Relaxed crystal structures

Ga2O (P4/nmm), relaxed in r2SCAN:
{"group": "P4/nmm", "origin": 2, "cell": {"a": 3.539, "c": 7.924}, "sites": [["Ga", "2c", 0.25, 0.25, 0.112], ["Ga", "2c", 0.25, 0.25, 0.4215], ["O", "2a", 0.75, 0.25, 0]]}

Ga2O (P-3m1), relaxed in r2SCAN:
{"group": "P-3m1", "cell": {"a": 2.932, "c": 11.328}, "sites": [["Ga", "1a", 0, 0, 0], ["O", "2d", "1/3", "2/3", 0.091], ["Ga", "2d", "1/3", "2/3", 0.2712], ["Ga", "1b", 0, 0, 0.5]]}

Ga2O (Pca21), relaxed in r2SCAN:
{"group": "Pca2_1", "cell": {"a": 4.957, "b": 7.972, "c": 4.733}, "sites": [["Ga", "4a", 0.4582, 0.8694, 0.047], ["O", "4a", 0.3971, 0.9223, 0.431], ["Ga", "4a", 0.6046, 0.5799, 0.9761]]}

Ga2O (I-42d), no spin, relaxed in r2SCAN:
{"group": "I-42d", "cell": {"a": 4.767, "c": 7.792}, "sites": [["O", "4a", 0, 0, 0], ["Ga", "8d", 0.2841, 0.25, 0.125]]}

Ga2O (P21/c), relaxed in r2SCAN:
{"group": "P2_1/c", "cell": {"a": 47.2, "b": 5.072, "c": 4.804, "beta": 89.92}, "sites": [["Ga", "4e", 0.024, 0.4402, 0.0523], ["O", "4e", 0.034, 0.4005, 0.4287], ["O", "4e", 0.0578, 0.9005, 0.4284], ["Ga", "4e", 0.0677, 0.9403, 0.0517], ["Ga", "4e", 0.1158, 0.0602, 0.9459], ["O", "4e", 0.1258, 0.0992, 0.5692], ["O", "4e", 0.1495, 0.5989, 0.569], ["Ga", "4e", 0.1595, 0.5606, 0.9454], ["Ga", "4e", 0.2077, 0.4443, 0.0503], ["O", "4e", 0.2173, 0.3971, 0.4267], ["O", "4e", 0.2416, 0.8945, 0.4277], ["Ga", "4e", 0.2513, 0.9487, 0.0505], ["Ga", "4e", 0.3, 0.1082, 0.9798], ["Ga", "4e", 0.3261, 0.5983, 0.9983], ["Ga", "4e", 0.3754, 0.3953, 0.9957], ["Ga", "4e", 0.4011, 0.8954, 0.9989], ["Ga", "4e", 0.4502, 0.1094, -0.0007], ["Ga", "4e", 0.4753, 0.6083, 0.0008]]}

Ga2O (P21/c), relaxed in r2SCAN:
{"group": "P2_1/c", "cell": {"a": 42.857, "b": 5.37, "c": 5, "beta": 86.67}, "sites": [["Ga", "4e", 0.0266, 0.4338, 0.0268], ["O", "4e", 0.0384, 0.3793, 0.3795], ["O", "4e", 0.0601, 0.8793, 0.3687], ["Ga", "4e", 0.0719, 0.9338, 0.0042], ["Ga", "4e", 0.125, 0.0662, 0.8978], ["O", "4e", 0.1369, 0.1207, 0.5334], ["O", "4e", 0.1586, 0.6207, 0.5226], ["Ga", "4e", 0.1704, 0.5662, 0.8752], ["Ga", "4e", 0.2236, 0.4351, -0.0723], ["O", "4e", 0.2355, 0.3772, 0.2792], ["O", "4e", 0.2569, 0.8764, 0.2686], ["Ga", "4e", 0.2689, 0.9362, -0.0946], ["Ga", "4e", 0.3234, 0.0604, 0.824], ["Ga", "4e", 0.3427, 0.5438, 0.8183], ["Ga", "4e", 0.4041, -0.0335, 0.2995], ["Ga", "4e", 0.3845, 0.4716, 0.3084], ["Ga", "4e", 0.4769, 0.0725, 0.7603], ["Ga", "4e", 0.4612, 0.5768, 0.768]]}

Ga2O (Pca21), relaxed in r2SCAN:
{"group": "Pca2_1", "cell": {"a": 4.89, "b": 29.441, "c": 8.113}, "sites": [["Ga", "4a", 0.0527, 0.034, 0.138], ["Ga", "4a", 0.5525, 0.0608, 0.3688], ["Ga", "4a", 0.0526, 0.1289, 0.3677], ["Ga", "4a", 0.5507, 0.1557, 0.1372], ["Ga", "4a", 0.0482, 0.2232, 0.1357], ["Ga", "4a", 0.5419, 0.254, 0.3637], ["O", "4a", 0.4196, 0.0243, 0.1953], ["O", "4a", 0.9197, 0.0704, 0.312], ["O", "4a", 0.4192, 0.119, 0.3102], ["O", "4a", 0.919, 0.1647, 0.192], ["O", "4a", 0.4156, 0.2139, 0.1966], ["O", "4a", 0.9183, 0.2584, 0.3162], ["Ga", "4a", 0.1064, 0.3107, 0.3955], ["Ga", "4a", 0.4657, 0.3343, 0.1887], ["Ga", "4a", -0.0482, 0.378, 0.1797], ["Ga", "4a", 0.5581, 0.4073, 0.3839], ["Ga", "4a", 0.0573, 0.4506, 0.3811], ["Ga", "4a", 0.4513, 0.4778, 0.1795]]}

Ga2O (P21/c), relaxed in r2SCAN:
{"group": "P2_1/c", "cell": {"a": 14.501, "b": 5.322, "c": 5.01, "beta": 100}, "sites": [["Ga", "4e", 0.0799, 0.4361, 0.0794], ["O", "4e", 0.1153, 0.3787, 0.4544], ["O", "4e", 0.1806, 0.8774, 0.4878], ["Ga", "4e", 0.2162, 0.9378, 0.1487], ["Ga", "4e", 0.3781, 0.0698, 0.1752], ["Ga", "4e", 0.4407, 0.5434, 0.2121]]}

Ga2O (P-1), relaxed in r2SCAN:
{"group": "P-1", "cell": {"a": 41.56, "b": 5.46, "c": 5.017, "alpha": 90.28, "beta": 93.96, "gamma": 88.83}, "sites": [["Ga", "2i", 0.0274, 0.4282, 0.0542], ["Ga", "2i", 0.0274, 0.0634, 0.5538], ["O", "2i", 0.0396, 0.369, 0.4179], ["O", "2i", 0.0397, 0.1184, 0.9179], ["O", "2i", 0.0612, 0.8657, 0.4302], ["O", "2i", 0.0612, 0.6151, 0.9302], ["Ga", "2i", 0.0735, 0.9212, 0.0806], ["Ga", "2i", 0.0735, 0.5563, 0.5802], ["Ga", "2i", 0.1283, 0.0484, 0.0351], ["Ga", "2i", 0.1282, 0.4128, 0.5354], ["O", "2i", 0.1406, 0.1039, 0.6858], ["O", "2i", 0.1406, 0.3547, 0.1855], ["O", "2i", 0.1619, 0.6007, 0.6979], ["O", "2i", 0.1621, 0.8517, 0.1981], ["Ga", "2i", 0.1743, 0.5417, 0.0611], ["Ga", "2i", 0.1744, 0.9055, 0.5624], ["Ga", "2i", 0.2291, 0.4002, 0.17], ["Ga", "2i", 0.2293, 0.032, 0.6713], ["O", "2i", 0.2404, 0.3404, 0.5349], ["O", "2i", 0.242, 0.0915, 1.034], ["O", "2i", 0.2634, 0.8356, 0.5479], ["O", "2i", 0.2629, 0.5895, 0.0475], ["Ga", "2i", 0.276, 0.8962, 0.1983], ["Ga", "2i", 0.2745, 0.5243, 0.6977], ["Ga", "2i", 0.3274, 0.3412, 0.6388], ["Ga", "2i", 0.3328, 1.0182, 0.1928], ["Ga", "2i", 0.348, 0.5244, 0.1863], ["Ga", "2i", 0.3626, 0.9631, 0.7212], ["Ga", "2i", 0.3841, 0.5139, 0.7376], ["Ga", "2i", 0.4111, 0.4806, 0.2633], ["Ga", "2i", 0.3989, -0.0057, 0.2643], ["Ga", "2i", 0.426, 0.068, 0.7932], ["Ga", "2i", 0.4472, 0.5796, 0.8523], ["Ga", "2i", 0.4608, 0.7779, 0.3906], ["Ga", "2i", 0.469, 0.2596, 0.4424], ["Ga", "2i", 0.4939, 0.2369, 0.9684]]}

Ga2O (P-1), relaxed in r2SCAN:
{"group": "P-1", "cell": {"a": 28.114, "b": 9.275, "c": 4.581, "alpha": 90.06, "beta": 87.29, "gamma": 85.83}, "sites": [["Ga", "2i", 0.0408, 0.9911, 0.0712], ["Ga", "2i", 0.0412, 0.3256, 0.0736], ["Ga", "2i", 0.0412, 0.6565, 0.0736], ["O", "2i", 0.0893, 0.9805, 0.7665], ["O", "2i", 0.0892, 0.3123, 0.7658], ["O", "2i", 0.0892, 0.6488, 0.7659], ["O", "2i", 0.0587, 0.1539, 0.2752], ["O", "2i", 0.0618, 0.4866, 0.2737], ["O", "2i", 0.0587, 0.8207, 0.2751], ["Ga", "2i", 0.1074, 0.1422, 0.5486], ["Ga", "2i", 0.1091, 0.4761, 0.5626], ["Ga", "2i", 0.1074, 0.8107, 0.5487], ["Ga", "2i", 0.1895, 0.1243, 0.3586], ["Ga", "2i", 0.1928, 0.4574, 0.3976], ["Ga", "2i", 0.1896, 0.7919, 0.3591], ["O", "2i", 0.2326, 0.1215, 0.6624], ["O", "2i", 0.2438, 0.446, 0.6638], ["O", "2i", 0.2328, 0.7755, 0.6627], ["O", "2i", 0.2151, 0.9524, 0.1643], ["O", "2i", 0.209, 0.2914, 0.1689], ["O", "2i", 0.2091, 0.6162, 0.1692], ["Ga", "2i", 0.2562, 0.9437, 0.8155], ["Ga", "2i", 0.2577, 0.2721, 0.8713], ["Ga", "2i", 0.2577, 0.6138, 0.8712], ["Ga", "2i", 0.343, 0.9203, 0.7215], ["Ga", "2i", 0.3711, 0.4143, 0.7059], ["Ga", "2i", 0.3405, 0.1913, 0.9947], ["Ga", "2i", 0.341, 0.6512, 0.9942], ["Ga", "2i", 0.392, 0.9021, 0.1724], ["Ga", "2i", 0.4044, 0.3956, 0.197], ["Ga", "2i", 0.3854, 0.1448, 0.4793], ["Ga", "2i", 0.3857, 0.667, 0.4766], ["Ga", "2i", 0.4754, 0.8844, 0.9268], ["Ga", "2i", 0.4814, 0.3813, 0.8983], ["Ga", "2i", 0.4736, 0.1296, 0.5843], ["Ga", "2i", 0.4723, 0.6409, 0.6062]]}

Ga2O (Pc), relaxed in r2SCAN:
{"group": "Pc", "cell": {"a": 10.127, "b": 20.646, "c": 5.44, "beta": 90.61}, "sites": [["Ga", "2a", 0, 0.0176, 0], ["Ga", "2a", 0.0081, 0.11, 0.6018], ["Ga", "2a", 0.0077, 0.1356, 0.1072], ["Ga", "2a", 0.0249, 0.2517, 0.1646], ["Ga", "2a", 0.0251, 0.3439, 0.6643], ["Ga", "2a", 0.2399, 0.4538, 0.1631], ["Ga", "2a", 0.2482, 0.0209, 0.5954], ["Ga", "2a", 0.2614, 0.1418, 0.7024], ["Ga", "2a", 0.2623, 0.1041, 0.1792], ["Ga", "2a", 0.2758, 0.2514, 0.5296], ["Ga", "2a", 0.2759, 0.3436, 0.0283], ["Ga", "2a", 0.4903, 0.4538, 0.526], ["Ga", "2a", 0.4911, 0.1031, 0.5055], ["Ga", "2a", 0.4934, 0.142, 0.9839], ["Ga", "2a", 0.5159, 0.0211, 0.0954], ["Ga", "2a", 0.5252, 0.251, 0.1568], ["Ga", "2a", 0.5249, 0.3432, 0.6586], ["Ga", "2a", 0.7338, 0.1377, 0.6064], ["Ga", "2a", 0.7399, 0.4539, 0.1613], ["Ga", "2a", 0.7458, 0.1082, 0.1034], ["Ga", "2a", 0.7681, 0.019, 0.6721], ["Ga", "2a", 0.7754, 0.2516, 0.5264], ["Ga", "2a", 0.7751, 0.3436, 0.0264], ["Ga", "2a", 0.9902, 0.4541, 0.5281], ["O", "2a", 0.063, 0.4783, 0.2212], ["O", "2a", 0.2019, 0.2769, 0.2232], ["O", "2a", 0.2018, 0.3186, 0.7215], ["O", "2a", 0.3131, 0.479, 0.4704], ["O", "2a", 0.4518, 0.2762, 0.4629], ["O", "2a", 0.4516, 0.3187, 0.9646], ["O", "2a", 0.5633, 0.4789, 0.2203], ["O", "2a", 0.7007, 0.2774, 0.22], ["O", "2a", 0.7014, 0.3179, 0.7202], ["O", "2a", 0.8131, 0.4788, 0.4691], ["O", "2a", 0.9506, 0.2779, 0.4682], ["O", "2a", 0.9513, 0.3178, 0.9678]]}

Ga2O (P-1), relaxed in r2SCAN:
{"group": "P-1", "cell": {"a": 14.502, "b": 5.375, "c": 9.933, "alpha": 90.72, "beta": 99.93, "gamma": 89.86}, "sites": [["Ga", "2i", 0.0797, 0.4352, 0.0403], ["Ga", "2i", 0.0789, 0.0663, 0.2901], ["Ga", "2i", 0.0797, 0.4355, 0.5409], ["Ga", "2i", 0.0805, 0.0624, 0.7902], ["O", "2i", 0.1152, 0.3778, 0.229], ["O", "2i", 0.1149, 0.1209, 0.4793], ["O", "2i", 0.115, 0.3759, 0.7291], ["O", "2i", 0.1159, 0.1212, 0.9791], ["O", "2i", 0.1788, 0.8772, 0.2451], ["O", "2i", 0.1803, 0.6221, 0.4959], ["O", "2i", 0.1814, 0.8743, 0.7462], ["O", "2i", 0.1799, 0.6213, 0.9951], ["Ga", "2i", 0.2158, 0.9358, 0.0756], ["Ga", "2i", 0.2155, 0.5653, 0.3242], ["Ga", "2i", 0.216, 0.9372, 0.5751], ["Ga", "2i", 0.2165, 0.5605, 0.8249], ["Ga", "2i", 0.3807, 0.0271, 0.0868], ["Ga", "2i", 0.381, 0.4789, 0.3396], ["Ga", "2i", 0.3767, 1.0885, 0.5938], ["Ga", "2i", 0.3767, 0.4102, 0.8333], ["Ga", "2i", 0.4408, 0.5132, 0.102], ["Ga", "2i", 0.4403, -0.0103, 0.3615], ["Ga", "2i", 0.4388, 0.5689, 0.6094], ["Ga", "2i", 0.439, 0.9295, 0.852]]}

Ga2O (P21/c), relaxed in r2SCAN:
{"group": "P2_1/c", "cell": {"a": 14.347, "b": 5.535, "c": 5.187, "beta": 99.81}, "sites": [["Ga", "4e", -0.0016, 0.2469, -0.0009], ["Ga", "4e", 0.1231, 0.49, 0.3002], ["Ga", "4e", 0.2895, 0.5731, 0.4242], ["Ga", "4e", 0.4193, 0.071, 0.4872], ["O", "4e", 0.3283, 0.632, 0.7865], ["O", "4e", 0.3809, 0.1327, 0.8147]]}
